Relaxed point defects in SbCuLi4Ga2S8 (Pmn21)

Each is one defect in a periodic cell, named by the atoms that it adds and removes. Nearby atoms may have rearranged, and its site needn't be the most stable one. Unless it was free, the lattice is the bulk crystal's, which may come from another functional.

One S vacancy (Cu4Ga8Li16S31Sb4), loosely relaxed in r2SCAN+rVV10:
63
Lattice="-7.4832 0 6.2864 -7.4832 0 -6.2864 0 -13.66 0" pbc="T T T"
Cu -7.503 -1.116 -6.223
S -7.53 -7.88 -3.993
S -7.575 -1.009 -3.969
S -5.633 -4.635 -3.856
S -9.376 -11.401 -3.835
S -9.371 -4.611 -3.845
Sb -7.177 -12.357 -3.319
Li -5.771 -2.291 -3.159
Cu -11.175 -12.59 -3.124
Li -9.384 -9.136 -3.142
Li -5.621 -8.883 -3.087
Ga -7.509 -5.77 -3.148
Ga -3.752 -5.756 -3.134
Li -9.381 -2.249 -3.119
S -11.19 -12.621 -0.853
S -7.434 -12.574 -0.903
S -3.716 -12.599 -0.854
S -11.245 -5.79 -0.856
S -7.493 -5.798 -0.856
S -3.751 -5.793 -0.847
S -13.197 -2.276 -0.753
S -5.612 -9.063 -0.716
S -1.884 -9.051 -0.711
S -9.366 -9.04 -0.711
S -9.284 -2.288 -0.704
S -5.704 -2.289 -0.737
S -1.812 -2.275 -0.744
S -13.104 -9.049 -0.645
Li -13.077 -11.397 -0.187
Li -9.272 -11.412 -0.087
Cu -7.481 -1.036 -0.096
Li -5.641 -11.413 0.028
Ga -11.214 -7.879 -0.004
Ga -7.492 -7.902 -0.002
Ga -3.747 -7.893 0
Ga -0.031 -7.886 0.003
Li -13.107 -4.575 0.006
Li -9.374 -4.595 0.013
Li -5.618 -4.588 0.011
Li -1.888 -4.574 0.015
Sb -11.248 -1.158 0.004
Sb -3.763 -1.153 0.023
Li -1.871 -11.37 0.096
S -7.542 -1.012 2.201
S -11.203 -7.866 2.29
S -7.48 -7.877 2.289
S -3.758 -7.874 2.29
S -5.524 -11.38 2.446
S -9.403 -11.348 2.353
S -9.364 -4.619 2.436
S -5.633 -4.622 2.43
S -11.346 -1.084 2.385
S -3.804 -1.067 2.377
Ga -7.494 -5.776 3.131
Ga -3.758 -5.767 3.138
Li -9.391 -2.262 3.128
Li -5.703 -2.278 3.113
Sb -7.472 -12.517 3.161
Li -9.337 -9.074 3.165
Li -5.624 -9.08 3.187
Cu -10.742 -12.854 3.299
S -7.497 -5.793 5.425
S -7.494 -12.629 5.543

One S vacancy (Cu4Ga8Li16S31Sb4, charge -2), loosely relaxed in r2SCAN+rVV10:
63
Lattice="-7.4832 0 6.2864 -7.4832 0 -6.2864 0 -13.66 0" pbc="T T T"
S -5.606 -11.4 -3.977
S -7.48 -7.879 -4
S -7.374 -0.987 -3.992
S -5.616 -4.618 -3.896
S -9.28 -11.405 -3.842
S -9.361 -4.65 -3.848
Li -9.354 -2.153 -3.38
Li -5.617 -9.171 -3.192
Li -9.344 -9.147 -3.179
Ga -7.478 -5.77 -3.172
Cu -3.811 -12.414 -3.047
Li -5.67 -2.291 -3.015
S -3.681 -1.052 -2.993
Sb -7.389 -12.548 -2.783
S -11.161 -12.614 -1.045
S -7.503 -5.774 -0.871
S -3.746 -5.824 -0.884
S -13.087 -2.231 -0.9
S -9.439 -2.239 -0.934
S -11.236 -5.791 -0.849
S -3.858 -12.31 -0.748
S -13.098 -9.051 -0.721
S -1.866 -9.055 -0.72
S -9.359 -9.021 -0.738
S -5.657 -9.03 -0.738
S -5.776 -2.433 -0.659
S -1.602 -2.399 -0.555
Sb -3.698 -1.116 -0.456
Li -13.036 -11.478 -0.087
Li -13.113 -4.457 -0.069
Li -9.368 -4.459 -0.061
Li -9.54 -11.333 -0.024
Ga -11.245 -7.887 -0.018
Ga -7.504 -7.859 -0.014
Ga -3.744 -7.919 -0.03
Li -5.597 -4.641 0.035
Li -1.892 -4.623 0.027
Cu -14.808 -1.064 0.041
Li -1.882 -11.395 0.091
Li -5.686 -11.291 0.122
Cu -7.636 -1.573 0.076
Sb -11.267 -1.058 0.209
S -3.722 -1.035 2.02
S -7.501 -1.003 2.215
S -9.467 -11.377 2.345
S -11.232 -7.873 2.272
S -7.5 -7.877 2.276
S -3.745 -7.888 2.267
S -9.349 -4.613 2.408
S -5.619 -4.642 2.441
S -5.525 -11.376 2.451
Cu -3.642 -12.661 2.963
Li -5.522 -2.163 2.981
Sb -7.515 -12.494 3.149
Li -9.368 -9.116 3.134
Li -5.626 -9.091 3.142
Ga -11.23 -5.755 3.105
Ga -7.494 -5.772 3.131
Ga -3.746 -5.779 3.146
Li -9.195 -2.298 3.363
S -7.483 -5.808 5.423
S -7.527 -12.609 5.508
Ga -7.482 -7.903 6.283

One S vacancy (Cu4Ga8Li16S31Sb4, charge -1, atomic moments summing to 0.7 μB), loosely relaxed in r2SCAN+rVV10:
63
Lattice="-7.4832 0 6.2864 -7.4832 0 -6.2864 0 -13.66 0" pbc="T T T"
S -5.615 -11.405 -3.952
S -7.491 -7.879 -4.008
S -7.469 -0.971 -3.971
S -9.36 -4.62 -3.853
S -5.622 -4.632 -3.889
S -9.304 -11.392 -3.844
Li -5.625 -9.151 -3.194
Li -9.356 -9.122 -3.174
Ga -7.489 -5.775 -3.174
Li -9.359 -2.194 -3.246
Cu -3.802 -12.485 -3.12
Li -5.709 -2.292 -3.147
Sb -7.424 -12.526 -2.77
S -11.126 -12.601 -1.017
S -11.239 -5.79 -0.867
S -7.494 -5.776 -0.874
S -3.75 -5.795 -0.88
S -3.812 -12.453 -0.84
S -9.391 -2.268 -0.794
S -5.789 -2.333 -0.771
S -1.88 -9.054 -0.726
S -13.099 -9.045 -0.729
S -9.353 -9.018 -0.739
S -5.638 -9.037 -0.741
S -1.625 -2.314 -0.664
S -13.119 -2.242 -0.748
Sb -3.715 -1.147 -0.273
Li -13.007 -11.422 -0.062
Li -9.477 -11.306 -0.019
Ga -11.243 -7.885 -0.023
Ga -7.491 -7.866 -0.015
Ga -3.743 -7.895 -0.032
Li -5.613 -4.581 0.005
Li -1.881 -4.583 0.008
Li -13.106 -4.53 -0.032
Li -9.375 -4.542 -0.027
Li -1.878 -11.394 0.078
Li -5.614 -11.315 0.071
Cu -14.865 -1.025 0.064
Cu -7.579 -1.557 0.187
Sb -11.245 -1.048 0.217
S -3.744 -1.07 2.133
S -11.233 -7.881 2.267
S -7.49 -7.88 2.274
S -3.747 -7.873 2.26
S -7.464 -1.03 2.32
S -9.445 -11.395 2.354
S -5.512 -11.388 2.423
S -9.355 -4.629 2.411
S -5.625 -4.616 2.433
S -11.203 -1.085 2.801
Cu -3.645 -12.632 2.99
Li -9.362 -9.106 3.129
Li -5.615 -9.085 3.135
Ga -11.236 -5.77 3.112
Ga -7.49 -5.776 3.128
Ga -3.748 -5.767 3.127
Li -5.531 -2.224 3.128
Sb -7.491 -12.478 3.165
Li -9.265 -2.317 3.253
S -7.492 -5.802 5.418
S -7.481 -12.567 5.519
Ga -7.49 -7.903 6.277

One S vacancy (Cu4Ga8Li16S31Sb4, charge +2), loosely relaxed in r2SCAN+rVV10:
63
Lattice="-7.4832 0 6.2864 -7.4832 0 -6.2864 0 -13.66 0" pbc="T T T"
S -7.486 -1.094 -4.04
S -9.409 -11.424 -3.925
S -5.557 -11.425 -3.924
S -9.334 -4.651 -3.841
S -5.632 -4.652 -3.84
Li -9.381 -2.229 -3.17
Li -5.589 -2.23 -3.172
Sb -7.483 -12.578 -3.14
Ga -11.244 -5.767 -3.083
Ga -3.721 -5.769 -3.083
Li -9.527 -9.302 -2.975
Li -5.441 -9.302 -2.976
Ga -7.484 -5.244 -2.796
S -11.218 -12.621 -0.917
S -3.752 -12.621 -0.917
S -7.484 -12.589 -0.781
S -11.234 -5.753 -0.814
S -3.734 -5.754 -0.814
S -9.263 -2.272 -0.776
S -5.702 -2.273 -0.778
S -13.052 -9.095 -0.736
S -1.915 -9.094 -0.729
S -7.484 -5.733 -0.651
S -13.172 -2.288 -0.739
S -1.793 -2.286 -0.738
S -9.357 -9.021 -0.627
S -5.608 -9.023 -0.628
Li -13.087 -11.471 -0.029
Li -1.88 -11.475 -0.029
Li -9.379 -11.427 0.007
Li -5.589 -11.428 0.009
Ga -11.235 -7.837 0.014
Ga -3.734 -7.835 0.017
Li -13.111 -4.551 0.002
Li -1.857 -4.55 0.001
Sb -11.215 -1.142 -0.021
Cu -7.481 -1.076 -0.022
Sb -3.749 -1.144 -0.021
Ga -7.481 -7.927 0.089
Li -9.421 -4.49 0.067
Li -5.547 -4.491 0.067
S -7.486 -1.06 2.238
S -3.615 -7.851 2.303
S -11.355 -7.85 2.3
S -11.203 -1.063 2.336
S -3.766 -1.063 2.336
S -9.429 -11.388 2.391
S -5.536 -11.392 2.393
S -7.486 -7.842 2.394
S -9.394 -4.586 2.448
S -5.575 -4.588 2.448
Cu -11.223 -12.582 3.105
Cu -3.739 -12.583 3.106
Sb -7.483 -12.538 3.129
Li -9.441 -9.109 3.076
Li -5.532 -9.11 3.071
Ga -7.484 -5.663 3.081
Li -9.337 -2.236 3.157
Li -5.633 -2.236 3.155
S -7.484 -5.785 5.39
S -7.482 -12.618 5.489
Ga -7.482 -7.977 5.522
Cu -7.481 -1.095 6.271

One S vacancy (Cu4Ga8Li16S31Sb4, charge -4), loosely relaxed in r2SCAN+rVV10:
63
Lattice="-7.4832 0 6.2864 -7.4832 0 -6.2864 0 -13.66 0" pbc="T T T"
Cu -7.478 -1.208 -6.152
S -7.485 -12.572 -6.097
Ga -7.484 -8.217 -5.872
S -9.316 -4.695 -3.837
S -5.641 -4.692 -3.838
S -7.485 -1.311 -3.845
Sb -7.489 -12.513 -3.565
S -9.517 -11.126 -3.645
S -5.459 -11.126 -3.65
Li -9.032 -8.767 -3.249
Li -5.928 -8.765 -3.237
Li -9.405 -2.407 -3.13
Li -5.56 -2.403 -3.134
Ga -7.473 -6.286 -3.026
S -7.482 -12.632 -1.079
S -11.326 -12.612 -0.938
S -3.645 -12.606 -0.942
S -12.937 -9.163 -0.868
S -2.029 -9.171 -0.868
S -11.245 -5.783 -0.874
S -3.716 -5.79 -0.874
S -13.188 -2.289 -0.787
S -1.776 -2.291 -0.784
S -9.265 -8.899 -0.743
S -5.7 -8.904 -0.737
S -9.323 -2.286 -0.715
S -5.64 -2.288 -0.721
S -7.48 -5.597 -0.633
Li -9.293 -11.361 -0.297
Li -5.683 -11.368 -0.266
Ga -11.238 -7.922 -0.094
Ga -3.724 -7.928 -0.092
Cu -7.477 -1.013 -0.14
Li -13.157 -4.638 0.033
Li -1.804 -4.642 0.034
Sb -11.264 -1.118 -0.02
Sb -3.7 -1.116 -0.023
Ga -7.482 -7.706 0.107
Li -9.428 -4.572 0.086
Li -5.531 -4.574 0.083
Li -12.977 -11.288 0.245
Li -1.995 -11.292 0.249
S -9.351 -11.399 2.137
S -7.488 -1.026 2.144
S -5.619 -11.409 2.157
S -11.325 -7.867 2.225
S -3.637 -7.869 2.227
S -11.267 -0.993 2.348
S -3.7 -0.999 2.346
S -7.483 -7.896 2.372
S -9.337 -4.637 2.488
S -5.621 -4.639 2.486
Li -9.45 -9.171 3.038
Li -5.52 -9.172 3.037
Li -9.317 -2.237 3.048
Li -5.654 -2.232 3.045
Cu -11.14 -12.46 3.056
Cu -3.826 -12.474 3.065
Ga -11.255 -5.756 3.109
Ga -3.703 -5.758 3.111
Sb -7.496 -12.504 3.276
Ga -7.478 -5.815 3.277
S -7.481 -5.943 5.51

One S vacancy (Cu4Ga8Li16S31Sb4, charge -3, atomic moments summing to 0.6 μB), loosely relaxed in r2SCAN+rVV10:
63
Lattice="-7.4832 0 6.2864 -7.4832 0 -6.2864 0 -13.66 0" pbc="T T T"
S -7.483 -12.588 -6.104
Cu -7.478 -1.221 -6.15
Ga -7.482 -7.894 -5.965
S -9.316 -4.744 -3.867
S -5.647 -4.743 -3.867
S -7.488 -1.331 -3.848
S -9.527 -11.16 -3.666
S -5.441 -11.157 -3.663
Sb -7.482 -12.528 -3.572
Li -9.161 -8.867 -3.182
Li -5.803 -8.865 -3.176
Ga -7.479 -6.25 -3.231
Li -9.404 -2.414 -3.136
Li -5.567 -2.411 -3.141
S -7.482 -12.628 -1.087
S -11.31 -12.602 -0.928
S -3.653 -12.599 -0.93
S -11.243 -5.778 -0.866
S -3.721 -5.781 -0.866
S -7.481 -5.729 -0.812
S -13.186 -2.276 -0.806
S -1.778 -2.278 -0.8
S -1.897 -9.051 -0.711
S -13.067 -9.049 -0.712
S -9.311 -8.955 -0.725
S -5.652 -8.958 -0.719
S -9.316 -2.283 -0.734
S -5.646 -2.282 -0.739
Li -9.288 -11.416 -0.222
Li -5.678 -11.417 -0.214
Cu -7.478 -1.006 -0.155
Ga -11.23 -7.897 -0.036
Ga -3.732 -7.898 -0.033
Li -13.114 -4.568 0.009
Li -9.372 -4.583 0.005
Li -5.591 -4.582 0.003
Li -1.852 -4.57 0.01
Sb -11.258 -1.115 -0.025
Sb -3.705 -1.114 -0.025
Ga -7.481 -7.787 0.074
Li -12.992 -11.302 0.244
Li -1.972 -11.304 0.244
S -7.489 -1.032 2.122
S -9.341 -11.381 2.212
S -5.63 -11.394 2.223
S -11.261 -7.888 2.276
S -3.704 -7.888 2.279
S -11.268 -1.013 2.345
S -3.701 -1.016 2.345
S -7.483 -7.879 2.351
S -9.35 -4.634 2.431
S -5.614 -4.634 2.43
Li -9.31 -2.225 3.038
Li -5.662 -2.223 3.032
Cu -11.126 -12.488 3.072
Cu -3.837 -12.494 3.078
Li -9.382 -9.175 3.136
Li -5.585 -9.181 3.134
Ga -11.234 -5.775 3.119
Ga -3.728 -5.774 3.12
Ga -7.481 -5.779 3.194
Sb -7.494 -12.544 3.308
S -7.483 -5.796 5.451

One S vacancy (Cu4Ga8Li16S31Sb4, charge +1, atomic moments summing to 0.6 μB), loosely relaxed in r2SCAN+rVV10:
63
Lattice="-7.4832 0 6.2864 -7.4832 0 -6.2864 0 -13.66 0" pbc="T T T"
S -7.487 -1.077 -4.066
S -9.401 -11.377 -3.909
S -5.565 -11.378 -3.909
S -9.342 -4.66 -3.859
S -5.623 -4.663 -3.864
Sb -7.483 -12.57 -3.152
Li -9.401 -2.284 -3.239
Li -5.568 -2.284 -3.248
Ga -11.197 -5.728 -3.087
Ga -3.768 -5.729 -3.088
Li -9.47 -9.219 -2.96
Li -5.5 -9.218 -2.963
Ga -7.479 -4.634 -2.494
S -3.743 -12.65 -0.94
S -11.227 -12.649 -0.939
S -7.483 -12.631 -0.791
S -13.032 -9.127 -0.751
S -11.224 -5.768 -0.81
S -3.746 -5.768 -0.811
S -9.246 -2.341 -0.827
S -5.728 -2.347 -0.837
S -1.934 -9.128 -0.749
S -13.174 -2.31 -0.749
S -1.793 -2.312 -0.749
S -9.359 -9.044 -0.589
S -5.608 -9.044 -0.591
S -7.485 -5.767 -0.516
Li -13.078 -11.484 -0.022
Li -9.384 -11.45 -0.029
Li -1.89 -11.486 -0.023
Li -5.582 -11.449 -0.028
Ga -11.245 -7.845 0.022
Ga -3.721 -7.845 0.022
Li -13.109 -4.584 0.017
Li -1.861 -4.584 0.021
Sb -11.193 -1.18 -0.044
Sb -3.778 -1.185 -0.046
Cu -7.481 -1.126 -0.049
Ga -7.482 -7.934 0.135
Li -9.404 -4.54 0.121
Li -5.565 -4.541 0.121
S -7.484 -1.076 2.213
S -11.359 -7.84 2.308
S -3.608 -7.838 2.308
S -11.203 -1.04 2.319
S -3.763 -1.043 2.317
S -9.418 -11.39 2.359
S -5.546 -11.392 2.36
S -7.484 -7.859 2.513
S -9.394 -4.576 2.485
S -5.573 -4.576 2.484
Cu -11.224 -12.557 3.082
Sb -7.483 -12.551 3.106
Cu -3.737 -12.56 3.082
Li -9.486 -9.116 3.081
Li -5.481 -9.117 3.079
Ga -7.483 -5.638 3.116
Li -9.351 -2.235 3.153
Li -5.615 -2.234 3.152
Ga -7.483 -8.019 5.312
S -7.485 -5.815 5.413
S -7.484 -12.623 5.466
Cu -7.484 -1.105 6.243
